Relaxed point defects in ZnPAlSe (R3m)

Each is one defect in a periodic cell, named by the atoms that it adds and removes. Nearby atoms may have rearranged, and its site needn't be the most stable one. Unless it was free, the lattice is the bulk crystal's, which may come from another functional.

Al in place of one Se atom (Al15P14Se13Zn14, charge +3), loosely relaxed in r2SCAN+rVV10:
56
Lattice="-9.7784 3.3873 0 -1.9557 10.162 0 -1.9557 -1.1291 -12.8904" pbc="T T T"
Al -7.832 6.773 -11.956
P -7.82 2.232 -10.617
P -3.911 2.265 -10.637
P -9.727 5.67 -10.595
P -5.913 5.684 -10.566
P -11.761 9.048 -10.602
P -7.816 8.966 -10.575
P -3.886 9.05 -10.601
Al -2.004 1.118 -9.85
Al -5.862 1.169 -9.859
Al -7.824 4.429 -9.78
Al -3.889 4.491 -9.849
Al -9.859 7.937 -9.784
Al -5.793 7.947 -9.757
Al -11.731 11.292 -9.837
P -5.855 1.12 -7.468
P -1.943 1.142 -7.464
P -3.911 4.51 -7.462
P -7.82 4.499 -7.415
P -9.777 7.896 -7.419
P -5.85 7.901 -7.373
P -11.718 11.285 -7.446
Al -7.809 2.236 -6.721
Al -3.903 2.256 -6.749
Al -9.772 5.641 -6.726
Al -5.855 5.615 -6.731
Al -11.738 9.037 -6.74
Al -7.83 9.047 -6.739
Al -3.863 9.055 -6.739
Se -7.827 2.258 -4.276
Se -3.929 2.293 -4.305
Se -9.811 5.638 -4.29
Se -5.887 5.591 -4.274
Se -1.954 5.656 -4.302
Se -7.89 9.08 -4.287
Se -3.848 9.081 -4.281
Zn -5.87 7.92 -4.022
Zn -2.013 1.176 -3.379
Zn -7.888 4.512 -3.382
Zn -3.88 4.54 -3.388
Zn -9.811 7.871 -3.401
Zn -11.718 11.264 -3.371
Zn -7.811 11.34 -3.376
Se -1.939 1.144 -0.992
Se -7.781 4.481 -0.997
Se -3.928 4.527 -1.003
Se -9.759 7.948 -1.017
Se -1.976 7.922 -0.985
Se -7.84 11.249 -0.993
Zn -1.941 3.429 -0.068
Zn -8.026 6.641 -0.052
Zn -5.838 3.347 -0.041
Zn -9.776 3.396 -0.029
Zn -3.752 6.681 -0.032
Zn -9.802 10.171 -0.019
Zn -5.854 10.38 -0.035

Al in place of one Se atom (Al15P14Se13Zn14, charge +5), loosely relaxed in r2SCAN+rVV10:
56
Lattice="-9.7784 3.3873 0 -1.9557 10.162 0 -1.9557 -1.1291 -12.8904" pbc="T T T"
Zn -7.803 9.522 -12.889
Al -7.817 6.777 -11.264
P -3.909 2.259 -10.698
P -11.784 9.077 -10.65
P -7.834 2.199 -10.648
P -9.727 5.677 -10.611
P -5.918 5.677 -10.592
P -7.806 8.974 -10.598
P -3.854 9.058 -10.64
Al -2.087 1.071 -9.813
Al -5.86 1.276 -9.815
Al -3.789 4.432 -9.811
Al -9.932 7.993 -9.751
Al -11.734 11.291 -9.808
Al -7.839 4.339 -9.744
Al -5.71 7.988 -9.727
P -5.852 1.117 -7.468
P -1.944 1.141 -7.467
P -3.909 4.509 -7.466
P -7.82 4.492 -7.414
P -9.78 7.898 -7.422
P -5.847 7.901 -7.379
P -11.716 11.285 -7.444
Al -7.812 2.229 -6.706
Al -3.9 2.256 -6.743
Al -9.77 5.641 -6.733
Al -5.856 5.613 -6.733
Al -11.737 9.044 -6.73
Al -7.831 9.044 -6.74
Al -3.854 9.051 -6.73
Se -7.822 2.263 -4.279
Se -3.929 2.299 -4.319
Se -9.816 5.644 -4.312
Se -5.888 5.588 -4.29
Se -1.954 5.645 -4.308
Se -7.895 9.083 -4.303
Se -3.85 9.078 -4.289
Zn -5.876 7.919 -4.093
Zn -2.017 1.175 -3.433
Zn -7.897 4.522 -3.426
Zn -3.882 4.544 -3.423
Zn -9.808 7.867 -3.432
Zn -11.716 11.258 -3.429
Zn -7.803 11.341 -3.42
Se -1.904 1.132 -1.04
Se -7.793 4.473 -1.032
Se -3.955 4.487 -1.031
Se -1.97 7.94 -1.033
Se -9.77 7.969 -1.039
Se -7.848 11.264 -1.028
Zn -9.773 3.383 -0.059
Zn -5.877 3.354 -0.064
Zn -1.946 3.41 -0.148
Zn -9.801 10.196 -0.064
Zn -8.247 6.522 -0.016
Zn -3.511 6.531 0

Al in place of one Se atom (Al15P14Se13Zn14, charge -1), relaxed in r2SCAN+rVV10:
56
Lattice="-9.7784 3.3873 0 -1.9557 10.162 0 -1.9557 -1.1291 -12.8904" pbc="T T T"
Zn -3.946 9.016 -12.817
P -7.823 2.256 -10.612
P -3.936 2.273 -10.581
P -5.875 5.613 -10.578
P -9.785 5.657 -10.582
P -11.745 9.023 -10.574
P -7.848 9.041 -10.59
P -3.925 9.039 -10.516
Al -1.969 1.167 -9.882
Al -5.914 7.876 -9.877
Al -11.726 11.284 -9.869
Al -5.88 1.128 -9.832
Al -7.846 4.503 -9.846
Al -3.92 4.509 -9.812
Al -9.797 7.91 -9.826
P -1.934 1.202 -7.526
P -5.899 7.87 -7.499
P -11.707 11.299 -7.488
P -5.853 1.126 -7.405
P -7.828 4.512 -7.43
P -3.899 4.498 -7.39
P -9.798 7.934 -7.408
Al -3.914 9.09 -6.907
Al -3.869 2.225 -6.672
Al -7.823 2.258 -6.7
Al -5.861 5.637 -6.711
Al -9.774 5.669 -6.719
Al -7.812 9.018 -6.693
Al -11.752 9.087 -6.666
Al -4.219 9.038 -4.476
Se -7.79 2.232 -4.255
Se -5.821 5.473 -4.274
Se -9.737 5.825 -4.275
Se -7.823 8.965 -4.254
Se -3.643 1.973 -4.232
Se -2.108 5.976 -4.229
Zn -3.79 4.353 -3.433
Zn -7.83 4.528 -3.384
Zn -9.928 8.14 -3.385
Zn -7.738 11.251 -3.407
Zn -5.75 7.755 -3.263
Zn -1.339 0.776 -3.165
Zn -11.937 11.932 -3.128
Se -7.87 4.485 -0.976
Se -3.929 4.485 -1.03
Se -9.816 7.905 -0.991
Se -7.827 11.272 -1.001
Se -1.958 1.138 -0.882
Se -5.928 7.837 -0.888
Se -1.964 7.886 -0.855
Zn -5.883 3.368 -0.057
Zn -1.995 3.421 -0.009
Zn -7.884 6.732 -0.009
Zn -3.951 6.725 -0.015
Zn -9.755 10.131 -0.006
Zn -5.903 10.127 -0.032

Al in place of one Se atom (Al15P14Se13Zn14, charge -3), relaxed in r2SCAN+rVV10:
56
Lattice="-9.7784 3.3873 0 -1.9557 10.162 0 -1.9557 -1.1291 -12.8904" pbc="T T T"
Zn -3.933 2.311 -12.881
Zn -11.683 9.012 -12.889
P -7.808 2.249 -10.615
P -3.916 2.287 -10.556
P -9.778 5.625 -10.566
P -5.868 5.629 -10.581
P -11.71 9.004 -10.566
P -7.832 9.039 -10.579
P -3.904 9.029 -10.577
Al -5.886 7.889 -9.859
Al -11.714 11.27 -9.855
Al -5.864 1.127 -9.829
Al -1.963 1.138 -9.831
Al -7.826 4.493 -9.832
Al -3.913 4.529 -9.808
Al -9.767 7.88 -9.814
P -1.947 1.132 -7.472
P -5.879 7.873 -7.498
P -11.701 11.265 -7.49
P -5.842 1.115 -7.424
P -7.82 4.475 -7.425
P -3.91 4.523 -7.409
P -9.76 7.873 -7.42
Al -7.816 2.214 -6.674
Al -3.874 2.255 -6.682
Al -9.78 5.615 -6.677
Al -5.883 5.654 -6.688
Al -11.71 9.036 -6.696
Al -7.793 9.009 -6.694
Al -3.905 9.009 -6.677
Se -7.765 2.154 -4.258
Se -3.882 2.408 -4.267
Se -1.951 5.633 -4.279
Se -9.779 5.666 -4.26
Se -6.026 5.695 -4.273
Se -7.878 9.045 -4.281
Al -3.905 9.074 -4.265
Zn -7.888 4.408 -3.419
Zn -4.015 4.677 -3.438
Zn -9.799 7.903 -3.387
Zn -7.701 11.298 -3.421
Zn -2.007 1.011 -3.314
Zn -5.744 8.039 -3.328
Zn -2.114 7.983 -3.308
Se -7.836 4.488 -0.994
Se -3.916 4.549 -1.018
Se -9.771 7.894 -0.973
Se -7.786 11.289 -0.999
Se -1.953 1.201 -0.876
Se -5.916 7.882 -0.893
Se -1.897 7.858 -0.873
Zn -5.853 3.392 -0.064
Zn -7.837 6.734 0.001
Zn -3.922 6.79 -0.026
Zn -1.979 10.141 -0.016
Zn -5.848 10.161 -0.02

Al in place of one Se atom (Al15P14Se13Zn14, charge +2, atomic moments summing to 0.4 μB), relaxed in r2SCAN+rVV10:
56
Lattice="-9.7784 3.3873 0 -1.9557 10.162 0 -1.9557 -1.1291 -12.8904" pbc="T T T"
Zn -1.955 -1.122 -12.881
Zn -7.797 2.226 -12.887
Zn -11.754 9.039 -12.868
Zn -7.83 9.411 -12.753
Zn -10.063 5.447 -12.713
Zn -5.572 5.46 -12.733
P -7.824 2.239 -10.579
P -3.916 2.261 -10.584
P -11.756 9.038 -10.567
P -3.905 9.042 -10.573
P -9.792 5.637 -10.478
P -5.888 5.64 -10.502
P -7.828 9.008 -10.526
Al -5.872 1.143 -9.824
Al -1.997 1.116 -9.798
Al -7.839 4.472 -9.805
Al -3.906 4.499 -9.804
Al -9.82 7.913 -9.817
Al -5.843 7.912 -9.823
Al -11.741 11.289 -9.827
P -5.857 1.13 -7.424
P -1.957 1.133 -7.409
P -7.813 4.507 -7.409
P -3.899 4.512 -7.409
P -9.767 7.902 -7.421
P -5.853 7.903 -7.428
P -11.721 11.29 -7.427
Al -7.813 2.253 -6.713
Al -3.906 2.26 -6.713
Al -9.769 5.646 -6.726
Al -5.854 5.648 -6.735
Al -11.717 9.038 -6.724
Al -7.806 9.036 -6.743
Al -3.894 9.037 -6.74
Se -7.834 2.277 -4.261
Se -3.929 2.294 -4.267
Se -9.792 5.653 -4.275
Se -5.876 5.687 -4.28
Se -1.941 5.658 -4.275
Se -7.83 9.062 -4.296
Se -3.877 9.071 -4.295
Zn -5.841 7.974 -3.465
Zn -1.988 1.16 -3.392
Zn -7.833 4.544 -3.4
Zn -3.915 4.56 -3.415
Zn -9.766 7.902 -3.404
Zn -11.742 11.29 -3.385
Zn -7.831 11.315 -3.403
Se -1.956 1.133 -0.99
Se -7.77 4.501 -0.995
Se -3.922 4.535 -1.009
Se -9.725 7.938 -1
Se -1.996 7.916 -0.983
Se -7.845 11.246 -1.002
Al -5.973 7.721 -0.94
Zn -1.919 3.416 -0.012

Al in place of one Se atom (Al15P14Se13Zn14, charge +4, atomic moments summing to 0.4 μB), loosely relaxed in r2SCAN+rVV10:
56
Lattice="-9.7784 3.3873 0 -1.9557 10.162 0 -1.9557 -1.1291 -12.8904" pbc="T T T"
Zn -5.575 5.478 -12.883
Zn -7.804 9.386 -12.888
Al -7.815 6.775 -11.65
P -3.91 2.264 -10.668
P -7.826 2.221 -10.633
P -9.718 5.676 -10.589
P -5.923 5.687 -10.563
P -7.813 8.962 -10.574
P -11.768 9.06 -10.63
P -3.873 9.055 -10.621
Al -2.039 1.1 -9.836
Al -5.861 1.216 -9.84
Al -7.83 4.39 -9.756
Al -3.846 4.467 -9.835
Al -9.891 7.959 -9.766
Al -11.733 11.291 -9.827
Al -5.757 7.969 -9.74
P -5.855 1.12 -7.469
P -1.944 1.144 -7.468
P -3.913 4.51 -7.467
P -7.821 4.496 -7.408
P -9.781 7.899 -7.419
P -5.85 7.903 -7.375
P -11.717 11.285 -7.448
Al -7.811 2.232 -6.712
Al -3.903 2.257 -6.748
Al -9.773 5.643 -6.728
Al -5.856 5.615 -6.732
Al -11.741 9.041 -6.737
Al -7.833 9.048 -6.74
Al -3.857 9.055 -6.739
Se -7.824 2.262 -4.274
Se -3.926 2.297 -4.313
Se -9.816 5.642 -4.301
Se -5.887 5.589 -4.283
Se -1.954 5.647 -4.307
Se -7.899 9.083 -4.296
Se -3.852 9.08 -4.29
Zn -5.879 7.921 -4.082
Zn -2.014 1.172 -3.405
Zn -7.895 4.522 -3.406
Zn -3.88 4.542 -3.404
Zn -9.81 7.866 -3.414
Zn -11.72 11.258 -3.408
Zn -7.803 11.341 -3.4
Se -1.925 1.135 -1.017
Se -7.785 4.476 -1.016
Se -3.942 4.513 -1.015
Se -9.758 7.949 -1.026
Se -1.972 7.934 -1.016
Se -7.839 11.251 -1.011
Zn -5.856 3.346 -0.053
Zn -1.945 3.417 -0.109
Zn -9.775 3.392 -0.046
Zn -8.141 6.569 -0.008
Zn -9.803 10.178 -0.047

Al in place of one Se atom (Al15P14Se13Zn14, charge -2, atomic moments summing to 0.5 μB), relaxed in r2SCAN+rVV10:
56
Lattice="-9.7784 3.3873 0 -1.9557 10.162 0 -1.9557 -1.1291 -12.8904" pbc="T T T"
Zn -3.944 9.009 -12.839
P -7.813 2.253 -10.614
P -3.926 2.277 -10.574
P -9.782 5.644 -10.578
P -5.868 5.617 -10.575
P -11.731 9.013 -10.584
P -7.84 9.04 -10.581
P -3.912 9.033 -10.533
Al -1.964 1.157 -9.861
Al -5.9 7.878 -9.866
Al -11.714 11.273 -9.869
Al -5.869 1.127 -9.826
Al -7.837 4.499 -9.84
Al -3.913 4.515 -9.81
Al -9.786 7.898 -9.821
P -1.938 1.17 -7.507
P -5.883 7.872 -7.498
P -11.683 11.273 -7.501
P -5.836 1.119 -7.409
P -7.82 4.495 -7.43
P -3.896 4.506 -7.401
P -9.776 7.906 -7.411
Al -3.879 9.048 -6.834
Al -7.81 2.238 -6.687
Al -3.867 2.241 -6.654
Al -9.776 5.641 -6.705
Al -5.863 5.644 -6.705
Al -7.797 9.012 -6.678
Al -11.729 9.059 -6.666
Al -4.185 9.053 -4.432
Se -7.791 2.205 -4.257
Se -5.912 5.564 -4.276
Se -9.757 5.772 -4.272
Se -3.721 2.173 -4.23
Se -2.055 5.872 -4.249
Se -7.852 8.992 -4.249
Zn -3.889 4.473 -3.455
Zn -7.863 4.484 -3.404
Zn -9.917 8.064 -3.406
Zn -7.714 11.285 -3.432
Zn -1.496 0.771 -3.189
Zn -5.758 7.834 -3.245
Zn -2.217 8.412 -3.218
Se -7.861 4.482 -0.985
Se -3.929 4.513 -1.029
Se -9.799 7.898 -0.994
Se -7.813 11.282 -1.009
Se -1.955 1.163 -0.862
Se -5.919 7.853 -0.861
Se -1.942 7.886 -0.879
Zn -5.871 3.378 -0.06
Zn -1.991 3.442 -0.008
Zn -7.873 6.726 -0.008
Zn -3.923 6.743 -0.013
Zn -9.75 10.135 -0.022
Zn -5.889 10.15 -0.024

Al in place of one P atom (Al15P13Se14Zn14, charge -2), relaxed in r2SCAN+rVV10:
56
Lattice="-9.7784 3.3873 0 -1.9557 10.162 0 -1.9557 -1.1291 -12.8904" pbc="T T T"
Zn -7.828 2.268 -12.873
Zn -9.752 5.674 -12.883
Zn -11.749 9.038 -12.866
Zn -3.908 2.239 -12.843
P -7.822 2.258 -10.556
P -5.863 5.621 -10.641
P -9.764 5.662 -10.56
P -7.835 9.036 -10.639
P -3.891 9.042 -10.63
P -3.897 2.24 -10.53
P -11.745 9.032 -10.549
Al -5.865 7.895 -9.877
Al -5.871 1.101 -9.825
Al -1.929 1.103 -9.817
Al -7.804 4.524 -9.828
Al -3.938 4.508 -9.818
Al -9.769 7.927 -9.82
Al -11.753 11.297 -9.821
P -1.842 1.139 -7.412
P -5.86 1.157 -7.42
P -3.917 4.421 -7.413
P -7.835 4.486 -7.424
Al -5.844 7.901 -7.417
P -9.823 7.962 -7.414
P -11.676 11.27 -7.417
Al -3.843 2.18 -6.753
Al -7.801 2.254 -6.749
Al -5.853 5.587 -6.709
Al -9.72 5.719 -6.742
Al -11.792 9.02 -6.746
Al -3.834 9.046 -6.69
Al -7.846 9.061 -6.688
Se -3.899 2.236 -4.282
Se -7.844 2.278 -4.285
Se -9.77 5.693 -4.265
Se -1.99 5.656 -4.271
Se -5.868 5.606 -4.221
Se -7.882 9.08 -4.199
Se -3.869 9.068 -4.203
Zn -5.879 7.913 -3.427
Zn -1.933 1.151 -3.328
Zn -7.827 4.525 -3.34
Zn -3.924 4.484 -3.345
Zn -9.814 7.939 -3.305
Zn -11.731 11.296 -3.325
Zn -7.851 11.333 -3.341
Se -7.804 4.548 -0.965
Se -3.892 4.463 -0.968
Se -5.854 7.906 -1.009
Se -7.855 11.321 -0.963
Se -1.954 1.135 -0.948
Se -9.79 7.904 -0.918
Se -1.952 7.9 -0.948
Zn -3.924 6.727 -0.051
Zn -9.747 3.41 -0.033
Zn -5.906 10.168 -0.049

Al in place of one P atom (Al15P13Se14Zn14, charge -1, atomic moments summing to 0.4 μB), relaxed in r2SCAN+rVV10:
56
Lattice="-9.7784 3.3873 0 -1.9557 10.162 0 -1.9557 -1.1291 -12.8904" pbc="T T T"
Zn -7.826 2.257 -12.887
Zn -3.899 2.256 -12.877
Zn -11.746 9.036 -12.886
P -7.825 2.264 -10.568
P -3.898 2.251 -10.558
P -5.869 5.628 -10.582
P -9.769 5.664 -10.573
P -11.749 9.033 -10.566
P -3.884 9.047 -10.578
P -7.852 9.06 -10.602
Al -5.881 7.92 -9.995
Al -5.87 1.145 -9.82
Al -1.936 1.136 -9.816
Al -7.835 4.516 -9.816
Al -3.918 4.503 -9.81
Al -9.795 7.915 -9.821
Al -11.726 11.28 -9.813
P -5.854 1.186 -7.421
P -1.845 1.159 -7.418
P -3.9 4.409 -7.411
P -7.857 4.47 -7.418
P -9.843 7.945 -7.422
Al -5.842 7.884 -7.356
P -11.649 11.247 -7.416
Al -7.896 9.092 -6.755
Al -3.838 2.181 -6.717
Al -7.8 2.251 -6.717
Al -5.857 5.518 -6.723
Al -9.723 5.713 -6.715
Al -11.793 9.012 -6.713
Al -3.779 9.068 -6.749
Se -3.902 2.245 -4.258
Se -7.828 2.264 -4.263
Se -9.766 5.679 -4.255
Se -1.986 5.666 -4.256
Se -7.857 9.051 -4.257
Se -3.886 9.064 -4.256
Se -5.87 5.608 -4.236
Zn -5.868 7.905 -3.409
Zn -1.937 1.143 -3.333
Zn -7.824 4.517 -3.328
Zn -3.922 4.502 -3.329
Zn -9.801 7.938 -3.331
Zn -11.747 11.314 -3.33
Zn -7.835 11.29 -3.342
Se -5.857 7.907 -0.997
Se -7.838 11.302 -0.96
Se -1.953 1.135 -0.947
Se -7.817 4.53 -0.945
Se -3.901 4.495 -0.946
Se -9.778 7.911 -0.945
Se -1.957 7.907 -0.945
Zn -9.769 3.399 -0.009
Zn -7.806 6.795 -0.007
Zn -3.921 6.762 -0.023
Zn -5.889 10.165 -0.04

Al in place of one Zn atom (Al15P14Se14Zn13, charge +1), loosely relaxed in r2SCAN+rVV10:
56
Lattice="-9.7784 3.3873 0 -1.9557 10.162 0 -1.9557 -1.1291 -12.8904" pbc="T T T"
Zn -7.806 2.237 -12.878
Zn -3.916 2.303 -12.872
Zn -5.916 5.627 -12.876
Zn -9.803 5.689 -12.874
Zn -11.688 9.023 -12.875
Zn -7.852 9.005 -12.877
P -7.823 2.26 -10.563
P -3.913 2.263 -10.557
P -5.867 5.643 -10.562
P -9.775 5.652 -10.559
P -11.734 9.032 -10.561
P -7.824 9.036 -10.561
P -3.91 9.036 -10.62
Al -5.871 1.129 -9.828
Al -1.957 1.148 -9.837
Al -7.827 4.515 -9.83
Al -3.914 4.518 -9.823
Al -9.782 7.907 -9.824
Al -5.885 7.892 -9.838
Al -11.723 11.281 -9.836
P -5.855 1.124 -7.417
P -1.944 1.117 -7.426
P -7.812 4.515 -7.419
P -3.899 4.508 -7.412
P -9.77 7.901 -7.414
P -5.85 7.898 -7.426
P -11.729 11.291 -7.424
Al -7.81 2.259 -6.721
Al -3.896 2.252 -6.709
Al -9.766 5.644 -6.717
Al -5.853 5.641 -6.708
Al -11.723 9.035 -6.708
Al -7.808 9.029 -6.716
Al -3.9 9.03 -6.705
Se -7.831 2.26 -4.265
Se -3.912 2.261 -4.255
Se -5.881 5.649 -4.252
Se -9.788 5.665 -4.262
Se -1.974 5.673 -4.255
Se -7.838 9.043 -4.267
Se -3.931 9.041 -4.256
Zn -1.952 1.137 -3.364
Zn -7.846 4.515 -3.368
Zn -11.75 11.318 -3.355
Zn -3.92 4.516 -3.346
Zn -9.799 7.928 -3.35
Zn -5.896 7.906 -3.345
Zn -7.832 11.294 -3.347
Se -3.917 4.513 -0.961
Se -9.792 7.917 -0.965
Se -5.878 7.894 -0.961
Se -7.807 11.295 -0.963
Se -1.94 1.126 -0.943
Se -7.849 4.517 -0.945
Se -1.957 7.921 -0.933
Al -9.786 3.387 -0.077

Se in place of one P atom (Al32P31Se33Zn32, charge +1), relaxed in r2SCAN+rVV10:
128
Lattice="-15.6455 0 0 -7.8227 -13.5494 0 -7.8227 4.5165 12.8904" pbc="T T T"
P -21.497 -10.161 2.319
P -17.597 -10.163 2.327
P -13.691 -10.163 2.327
P -9.788 -10.162 2.319
P -19.556 -6.777 2.323
P -15.644 -6.782 2.326
P -11.731 -6.777 2.324
P -7.821 -6.777 2.324
P -17.594 -3.403 2.319
P -13.693 -3.402 2.319
P -9.778 -3.389 2.324
P -5.864 -3.39 2.324
Se -15.644 -0.002 2.296
P -11.724 0.008 2.319
P -7.82 -0.003 2.323
P -3.918 0.008 2.32
Al -7.821 -4.517 3.05
Al -19.541 -11.285 3.068
Al -15.644 -11.295 3.053
Al -11.745 -11.284 3.067
Al -23.465 -11.165 3.097
Al -21.51 -7.893 3.054
Al -17.601 -7.905 3.053
Al -13.685 -7.905 3.054
Al -9.776 -7.893 3.054
Al -19.564 -4.524 3.054
Al -15.643 -4.536 3.067
Al -11.722 -4.524 3.054
Al -17.71 -1.195 3.097
Al -13.577 -1.195 3.098
Al -9.765 -1.135 3.055
Al -5.875 -1.136 3.054
P -23.467 -11.287 5.481
P -19.552 -11.286 5.475
P -15.644 -11.289 5.467
P -11.735 -11.287 5.474
P -21.512 -7.899 5.466
P -17.601 -7.9 5.468
P -13.687 -7.901 5.468
P -9.777 -7.898 5.466
P -19.558 -4.514 5.466
P -15.645 -4.518 5.474
P -11.731 -4.514 5.466
P -7.822 -4.514 5.464
P -17.601 -1.127 5.48
P -13.687 -1.128 5.481
P -9.775 -1.128 5.466
P -5.867 -1.128 5.466
Al -25.434 -10.151 6.185
Al -21.5 -10.151 6.184
Al -17.593 -10.157 6.179
Al -13.694 -10.158 6.179
Al -23.467 -6.771 6.178
Al -19.555 -6.774 6.175
Al -15.644 -6.781 6.179
Al -11.734 -6.774 6.175
Al -21.514 -3.388 6.178
Al -17.602 -3.401 6.185
Al -13.687 -3.402 6.185
Al -9.775 -3.388 6.178
Al -19.57 0.006 6.184
Al -15.644 0.001 6.187
Al -11.719 0.007 6.184
Al -7.821 0.002 6.175
Se -25.423 -10.163 8.624
Se -21.512 -10.163 8.623
Se -17.6 -10.162 8.627
Se -13.691 -10.163 8.627
Se -23.468 -6.776 8.624
Se -19.559 -6.774 8.621
Se -15.646 -6.778 8.627
Se -11.733 -6.775 8.621
Se -21.513 -3.388 8.623
Se -17.601 -3.388 8.624
Se -13.689 -3.388 8.624
Se -9.778 -3.389 8.623
Se -19.556 -0.002 8.624
Se -15.645 -0.001 8.619
Se -11.734 -0.001 8.623
Se -7.823 -0.003 8.62
Zn -17.609 -7.902 9.54
Zn -13.685 -7.903 9.541
Zn -15.646 -4.518 9.55
Zn -7.823 2.249 9.541
Zn -19.557 2.256 9.55
Zn -11.735 2.256 9.55
Zn -25.423 -7.904 9.552
Zn -21.515 -7.904 9.552
Zn -23.469 -4.518 9.555
Zn -19.56 -4.517 9.552
Zn -11.732 -4.518 9.552
Zn -21.514 -1.133 9.552
Zn -17.603 -1.132 9.555
Zn -13.688 -1.132 9.555
Zn -9.778 -1.133 9.552
Zn -15.645 2.258 9.555
Se -29.306 -7.887 11.935
Se -25.419 -7.901 11.935
Se -21.516 -7.901 11.935
Se -17.63 -7.886 11.935
Se -27.374 -4.514 11.935
Se -23.467 -4.516 11.938
Se -19.561 -4.514 11.934
Se -15.645 -4.51 11.933
Se -25.423 -1.134 11.934
Se -21.512 -1.134 11.935
Se -17.6 -1.128 11.935
Se -13.69 -1.128 11.935
Se -23.469 2.223 11.935
Se -19.552 2.255 11.933
Se -15.645 2.258 11.935
Se -11.739 2.256 11.933
Zn -15.645 -9.034 12.655
Zn -25.421 -5.645 12.886
Zn -21.514 -5.645 12.887
Zn -17.6 -5.619 12.878
Zn -13.69 -5.62 12.878
Zn -23.468 -2.262 12.886
Zn -19.554 -2.257 12.884
Zn -15.645 -2.252 12.885
Zn -11.737 -2.258 12.884
Zn -21.489 1.115 12.878
Zn -17.595 1.125 12.885
Zn -13.696 1.125 12.885
Zn -9.803 1.114 12.879
Zn -19.533 4.501 12.878
Zn -15.645 4.513 12.884
Zn -11.756 4.502 12.879

P in place of one Se atom (Al32P33Se31Zn32, charge -1), relaxed in r2SCAN+rVV10:
128
Lattice="-15.6455 0 0 -7.8227 -13.5494 0 -7.8227 4.5165 12.8904" pbc="T T T"
Zn -17.606 -10.163 0.002
Zn -13.688 -10.164 0.001
Zn -15.647 -6.772 0.002
Zn -0.001 0.001 0.002
P -21.513 -10.163 2.329
P -17.601 -10.163 2.334
P -13.691 -10.162 2.334
P -9.779 -10.163 2.328
P -19.557 -6.775 2.332
P -15.646 -6.776 2.334
P -11.734 -6.775 2.332
P -7.823 -6.775 2.328
P -17.601 -3.389 2.329
P -13.69 -3.388 2.328
P -9.778 -3.388 2.329
P -5.868 -3.388 2.328
P -15.646 -0.001 2.33
P -11.734 -0.001 2.329
P -7.823 -0.001 2.331
P -3.912 -0.001 2.328
Al -23.468 -11.292 3.066
Al -19.559 -11.292 3.06
Al -15.645 -11.293 3.058
Al -11.732 -11.292 3.06
Al -21.514 -7.904 3.055
Al -17.603 -7.903 3.059
Al -13.688 -7.902 3.058
Al -9.777 -7.904 3.056
Al -19.558 -4.514 3.056
Al -15.645 -4.513 3.061
Al -11.734 -4.514 3.056
Al -7.822 -4.516 3.054
Al -17.6 -1.129 3.065
Al -13.691 -1.128 3.066
Al -9.78 -1.13 3.057
Al -5.866 -1.13 3.056
P -23.469 -11.298 5.467
P -19.561 -11.289 5.475
P -15.646 -11.288 5.474
P -11.732 -11.289 5.474
P -21.513 -7.903 5.471
P -17.602 -7.9 5.474
P -13.691 -7.899 5.474
P -9.78 -7.903 5.472
P -19.556 -4.512 5.472
P -15.646 -4.507 5.476
P -11.737 -4.511 5.472
P -7.823 -4.513 5.472
P -17.592 -1.119 5.466
P -13.701 -1.119 5.467
P -9.782 -1.124 5.473
P -5.865 -1.123 5.472
Al -25.413 -10.166 6.194
Al -21.525 -10.166 6.194
Al -17.606 -10.163 6.182
Al -13.686 -10.162 6.182
Al -23.469 -6.775 6.176
Al -19.561 -6.771 6.179
Al -15.647 -6.766 6.182
Al -11.732 -6.77 6.179
Al -21.513 -3.384 6.175
Al -17.603 -3.371 6.193
Al -13.69 -3.371 6.194
Al -9.78 -3.385 6.176
Al -19.546 -0.004 6.193
Al -11.747 -0.005 6.194
Al -7.824 -0.002 6.18
Al -15.647 0.003 6.299
Se -25.408 -10.16 8.633
Se -21.532 -10.161 8.633
Se -17.608 -10.165 8.629
Se -13.687 -10.164 8.629
Se -23.469 -6.773 8.624
Se -19.562 -6.772 8.626
Se -15.647 -6.766 8.629
Se -11.731 -6.771 8.626
Se -21.516 -3.389 8.624
Se -17.615 -3.369 8.632
Se -13.682 -3.369 8.633
Se -9.778 -3.389 8.625
Se -19.553 -0.014 8.632
P -15.648 0 8.617
Se -11.744 -0.017 8.632
Se -7.825 -0.005 8.626
Zn -15.651 -4.488 9.541
Zn -17.46 -1.042 9.508
Zn -13.84 -1.043 9.512
Zn -15.649 2.089 9.509
Zn -19.538 2.246 9.544
Zn -11.758 2.244 9.542
Zn -25.424 -7.918 9.553
Zn -21.515 -7.92 9.553
Zn -17.604 -7.904 9.552
Zn -13.691 -7.902 9.552
Zn -23.47 -4.518 9.557
Zn -19.547 -4.509 9.553
Zn -11.749 -4.507 9.552
Zn -21.502 -1.126 9.554
Zn -9.794 -1.125 9.553
Zn -7.825 2.256 9.552
Se -29.337 -7.902 11.936
Se -25.425 -7.9 11.94
Se -21.515 -7.901 11.94
Se -17.602 -7.902 11.936
Se -27.38 -4.515 11.94
Se -23.469 -4.515 11.943
Se -19.56 -4.515 11.941
Se -15.647 -4.507 11.933
Se -25.425 -1.13 11.941
Se -21.515 -1.129 11.941
Se -17.611 -1.132 11.922
Se -13.684 -1.132 11.924
Se -23.47 2.26 11.936
Se -19.552 2.257 11.935
Se -15.648 2.269 11.922
Se -11.742 2.256 11.934
Zn -17.598 -5.641 12.887
Zn -13.696 -5.641 12.887
Zn -19.546 -2.251 12.887
Zn -11.748 -2.251 12.888
Zn -15.647 -2.234 12.881
Zn -21.508 1.131 12.887
Zn -17.582 1.118 12.881
Zn -13.713 1.117 12.88
Zn -9.785 1.131 12.887
Zn -19.557 4.512 12.887
Zn -15.647 4.503 12.887
Zn -11.737 4.51 12.887
